Relaxed structures: I-4 InPS4(100) on P21 Te2O5(001)

1 cell of InPS4(100) on 2 of Te2O5(001), with [010] along [100]; the film is strained by +3.4% and −4.7% in the plane and −0.4% along its normal. The learned potential PET-MAD placed the film on the substrate, for up to three pairs of terminations. DFT then relaxed up to 6 Å on each side of the interface, with the rest of the substrate held and the rest of the film rigid, and the same atoms of each slab alone.

The interface (7 In, 60 O, 7 P, 28 S and 24 Te atoms), relaxed in r2SCAN+rVV10:
126
Lattice="0 5.3706 0 -9.3615 0 0 0 0 57.6" pbc="T T F"
O -7.599 0.84 7.199
O -2.918 0.84 7.199
Te -9.09 1.297 8.085
Te -4.409 1.297 8.085
O -8.411 2.681 9.312
O -3.73 2.681 9.312
O -8.939 5.297 9.466
O -4.258 5.297 9.466
O -6.363 1.237 10.284
O -1.682 1.237 10.284
O -6.292 3.908 10.321
O -1.611 3.908 10.321
Te -7.532 2.623 10.996
Te -2.852 2.623 10.996
Te -5.209 5.284 11.144
Te -0.529 5.284 11.144
O -8.686 1.296 11.841
O -4.005 1.296 11.841
O -8.628 3.983 11.816
O -3.947 3.983 11.816
O -6.567 2.541 12.656
O -1.886 2.541 12.656
O -6.036 5.239 12.837
O -1.356 5.239 12.837
Te -7.012 1.25 14.017
Te -2.331 1.25 14.017
O -5.369 1.565 14.853
O -0.688 1.565 14.853
O -7.709 2.97 14.951
O -3.029 2.97 14.951
Te -9.352 3.286 15.787
Te -4.672 3.286 15.787
O -8.377 4.667 16.967
O -3.696 4.667 16.967
O -8.923 2.013 17.149
O -4.242 2.013 17.149
O -6.311 0.617 17.988
O -1.63 0.617 17.988
O -6.297 3.296 17.95
O -1.616 3.296 17.95
Te -7.526 4.66 18.619
Te -2.845 4.66 18.619
Te -5.186 1.944 18.812
Te -0.505 1.944 18.812
O -8.651 0.617 19.443
O -3.97 0.617 19.443
O -8.637 3.308 19.481
O -3.957 3.308 19.481
O -6.583 4.591 20.282
O -1.902 4.591 20.282
O -6.036 1.937 20.465
O -1.356 1.937 20.465
Te -7.012 3.318 21.644
Te -2.331 3.318 21.644
O -5.369 3.634 22.48
O -0.688 3.634 22.48
O -7.709 5.039 22.578
O -3.029 5.039 22.578
Te -9.352 5.354 23.414
Te -4.672 5.354 23.414
O -8.426 1.351 24.619
O -3.683 1.329 24.654
O -4.236 4.033 24.73
O -8.968 4.071 24.799
O -6.346 2.635 25.509
O -6.356 5.293 25.514
O -1.604 2.614 25.749
O -1.645 5.321 25.692
Te -7.54 1.31 26.264
Te -2.866 1.315 26.338
Te -5.244 3.937 26.344
Te -0.479 3.995 26.513
O -4.061 5.3 27.04
O -8.592 2.684 27.099
O -4.01 2.679 27.078
O -8.638 0.005 27.173
O -6.447 1.361 27.8
O -6.075 3.997 28.063
O -2.215 1.126 28.162
O -1.289 3.939 28.189
Te -2.838 4.908 29.145
Te -6.373 0.106 29.322
O -4.636 0.66 29.687
O -1.894 0.002 30.65
S -8.628 2.096 30.726
S -5.779 3.655 31.238
In -0.572 0.488 32.125
P -7.423 2.954 32.161
S -8.612 4.161 33.348
S -6.693 1.599 33.511
S -3.927 4.718 33.59
S -1.741 1.764 33.892
In -5.246 3.076 34.936
P -2.834 0.399 34.972
S -1.718 4.434 36.047
S -3.945 1.461 36.321
S -8.635 2.046 36.414
S -6.425 4.442 36.676
In -0.547 0.413 37.775
P -7.519 3.099 37.761
S -6.395 1.775 38.837
S -8.623 4.141 39.124
S -3.942 4.723 39.219
S -1.744 1.756 39.485
P -2.838 0.414 40.569
In -5.228 3.099 40.583
S -1.714 4.46 41.645
S -3.943 1.455 41.932
S -8.623 2.038 42.027
S -6.425 4.442 42.293
In -0.547 0.413 43.392
P -7.519 3.099 43.378
S -6.395 1.775 44.454
S -8.623 4.141 44.74
S -3.942 4.723 44.836
S -1.676 1.72 45.161
P -2.839 0.402 46.202
In -5.262 3.113 46.217
S -1.815 4.38 47.31
S -3.96 1.45 47.551
S -8.518 2.146 47.61
S -6.429 4.403 48.017
In -9.102 5.295 48.302
P -7.356 2.907 49.204
S -6.245 1.732 50.222
S -8.651 4.042 50.353

The strained slab of I-4 InPS4(100) alone (7 In, 7 P and 28 S atoms), relaxed in r2SCAN+rVV10:
42
Lattice="0 5.3706 0 -9.3615 0 0 0 0 33.6" pbc="T T F"
S -8.638 2.115 7.007
S -6.245 4.446 7.161
P -7.352 3.257 8.17
In -9.1 0.845 9.033
S -6.426 1.744 9.353
S -8.534 4.01 9.77
S -3.911 4.693 9.802
S -1.766 1.775 10.108
In -5.252 3.054 11.135
P -2.819 0.373 11.178
S -1.683 4.42 12.253
S -3.966 1.416 12.519
S -8.608 1.99 12.646
S -6.399 4.39 12.912
In -0.521 0.362 14.011
P -7.493 3.048 13.996
S -6.368 1.724 15.073
S -8.597 4.089 15.359
S -3.916 4.672 15.455
S -1.718 1.705 15.72
P -2.812 0.362 16.805
In -5.202 3.047 16.819
S -1.688 4.409 17.881
S -3.917 1.404 18.168
S -8.597 1.986 18.263
S -6.399 4.39 18.529
In -0.521 0.362 19.627
P -7.493 3.048 19.613
S -6.368 1.724 20.689
S -8.597 4.089 20.976
S -3.916 4.672 21.071
S -1.649 1.669 21.397
P -2.813 0.35 22.438
In -5.235 3.061 22.452
S -1.789 4.329 23.546
S -3.934 1.399 23.786
S -8.492 2.095 23.846
S -6.402 4.352 24.252
In -9.076 5.244 24.538
P -7.33 2.856 25.44
S -6.218 1.681 26.458
S -8.625 3.991 26.589
